Relaxed structures: R-3m Bi(01-12) on Pnnm RuSb2(110)

4 cells of Bi(01-12) on 3 of RuSb2(110), with [2-1-10] along [1-10]; the film is strained by +0.2% and −0.9% in the plane and +0.3% along its normal. The learned potential PET-MAD placed the film on the substrate, for up to three pairs of terminations. DFT then relaxed up to 6 Å on each side of the interface, with the rest of the substrate held and the rest of the film rigid, and the same atoms of each slab alone.

The interface (Bi32Ru30Sb60), relaxed in r2SCAN+rVV10:
122
Lattice="0 8.9645 0 -9.6037 0 0 0 0 48" pbc="T T F"
Sb -6.402 3.891 7.266
Sb -3.2 3.891 7.266
Sb 0.001 3.891 7.266
Sb -8.001 8.887 8.21
Sb -4.799 8.887 8.21
Sb -1.598 8.887 8.21
Ru -8.003 2.451 8.895
Ru -4.802 2.451 8.895
Ru -1.601 2.451 8.895
Ru -6.402 6.933 8.982
Ru -3.201 6.933 8.982
Ru 0 6.933 8.982
Sb -8 4.994 9.792
Sb -4.798 4.994 9.792
Sb -1.597 4.994 9.792
Sb -9.602 1.89 10.957
Sb -6.401 1.89 10.957
Sb -3.199 1.89 10.957
Sb -6.402 8.002 11.354
Sb -3.201 8.002 11.354
Sb 0 8.002 11.354
Sb -8.003 4.89 12.623
Sb -4.802 4.89 12.623
Sb -1.601 4.89 12.623
Ru -6.403 2.922 13.408
Ru -3.201 2.922 13.408
Ru 0 2.922 13.408
Ru -8.003 7.405 13.408
Ru -4.802 7.405 13.408
Ru -1.601 7.405 13.408
Sb -8.003 0.955 14.193
Sb -4.802 0.955 14.193
Sb -1.601 0.955 14.193
Sb -6.403 6.853 15.454
Sb -3.201 6.853 15.454
Sb 0 6.853 15.454
Sb -6.403 3.994 15.814
Sb -3.201 3.994 15.814
Sb 0 3.994 15.814
Sb -8.003 0.928 17.075
Sb -4.802 0.928 17.075
Sb -1.601 0.928 17.075
Ru -8.003 3.442 17.86
Ru -4.802 3.442 17.86
Ru -1.601 3.442 17.86
Ru -6.403 7.925 17.86
Ru -3.201 7.925 17.86
Ru 0 7.925 17.86
Sb -8.003 5.957 18.645
Sb -4.802 5.957 18.645
Sb -1.601 5.957 18.645
Sb -6.403 2.891 19.906
Sb -3.201 2.891 19.906
Sb 0 2.891 19.906
Sb -6.403 0.032 20.266
Sb -3.201 0.032 20.266
Sb 0 0.032 20.266
Sb -8.003 5.93 21.527
Sb -4.802 5.93 21.527
Sb -1.601 5.93 21.527
Ru -6.403 3.962 22.312
Ru -3.201 3.962 22.312
Ru 0 3.962 22.312
Ru -8.003 8.445 22.312
Ru -4.802 8.445 22.312
Ru -1.601 8.445 22.312
Sb -8.003 1.994 23.097
Sb -4.802 1.994 23.097
Sb -1.601 1.994 23.097
Sb -0.004 7.828 24.368
Sb -6.404 7.863 24.367
Sb -3.2 7.866 24.369
Sb -6.406 4.997 24.759
Sb -3.212 5.011 24.754
Sb -0.006 4.977 24.762
Sb -8.065 1.886 25.949
Sb -4.807 1.89 25.867
Sb -1.537 1.896 25.925
Ru -3.195 0.006 26.708
Ru -0.019 8.841 26.734
Ru -6.389 8.963 26.71
Ru -8.006 4.424 26.809
Ru -4.817 4.408 26.807
Ru -1.618 4.45 26.788
Sb -4.79 6.979 27.534
Sb -7.956 6.976 27.626
Sb -1.647 6.988 27.692
Sb -3.155 2.874 28.301
Sb -6.432 2.906 28.361
Sb -0.031 3.79 28.757
Bi -7.43 7.604 30.564
Bi -9.45 1.053 30.677
Bi -4.665 5.49 30.973
Bi -2.42 7.569 31.002
Bi -4.614 0.818 31.148
Bi -9.364 5.404 31.27
Bi -7.268 3.126 31.38
Bi -2.676 3.16 31.354
Bi -0.03 0.848 33.892
Bi -4.881 5.423 34.105
Bi -4.873 0.789 34.22
Bi -6.985 7.582 34.341
Bi -2.097 7.579 34.258
Bi -6.888 3.087 34.435
Bi -2.087 3.047 34.459
Bi -0.077 5.315 34.461
Bi -9.269 0.858 37.611
Bi -4.468 0.858 37.611
Bi -9.269 5.34 37.611
Bi -4.468 5.34 37.611
Bi -7.196 3.098 37.657
Bi -2.394 3.098 37.657
Bi -7.196 7.58 37.657
Bi -2.394 7.58 37.657
Bi -9.553 0.851 40.663
Bi -4.751 0.851 40.663
Bi -6.782 3.093 40.742
Bi -1.98 3.093 40.742
Bi -9.553 5.334 40.663
Bi -4.751 5.334 40.663
Bi -6.782 7.575 40.742
Bi -1.98 7.575 40.742

The strained slab of R-3m Bi(01-12) alone (Bi32), relaxed in r2SCAN+rVV10:
32
Lattice="0 8.9645 0 -9.6037 0 0 0 0 23.04" pbc="T T F"
Bi -9.309 0.811 6.711
Bi -4.507 0.81 6.71
Bi -9.309 5.292 6.71
Bi -4.507 5.293 6.71
Bi -7.286 3.051 6.889
Bi -2.484 3.051 6.889
Bi -7.286 7.534 6.889
Bi -2.484 7.534 6.89
Bi -4.852 0.81 9.775
Bi -0.05 0.811 9.776
Bi -4.852 5.293 9.776
Bi -0.05 5.293 9.776
Bi -6.918 3.052 9.938
Bi -2.116 3.052 9.938
Bi -6.918 7.534 9.938
Bi -2.116 7.534 9.938
Bi -9.346 0.841 13.223
Bi -4.544 0.841 13.223
Bi -9.346 5.323 13.223
Bi -4.544 5.323 13.223
Bi -7.273 3.08 13.27
Bi -2.471 3.08 13.27
Bi -7.273 7.562 13.27
Bi -2.471 7.562 13.27
Bi -4.828 0.834 16.276
Bi -0.026 0.834 16.276
Bi -4.828 5.316 16.276
Bi -0.026 5.316 16.276
Bi -6.858 3.075 16.354
Bi -2.057 3.075 16.354
Bi -6.858 7.557 16.354
Bi -2.057 7.557 16.354
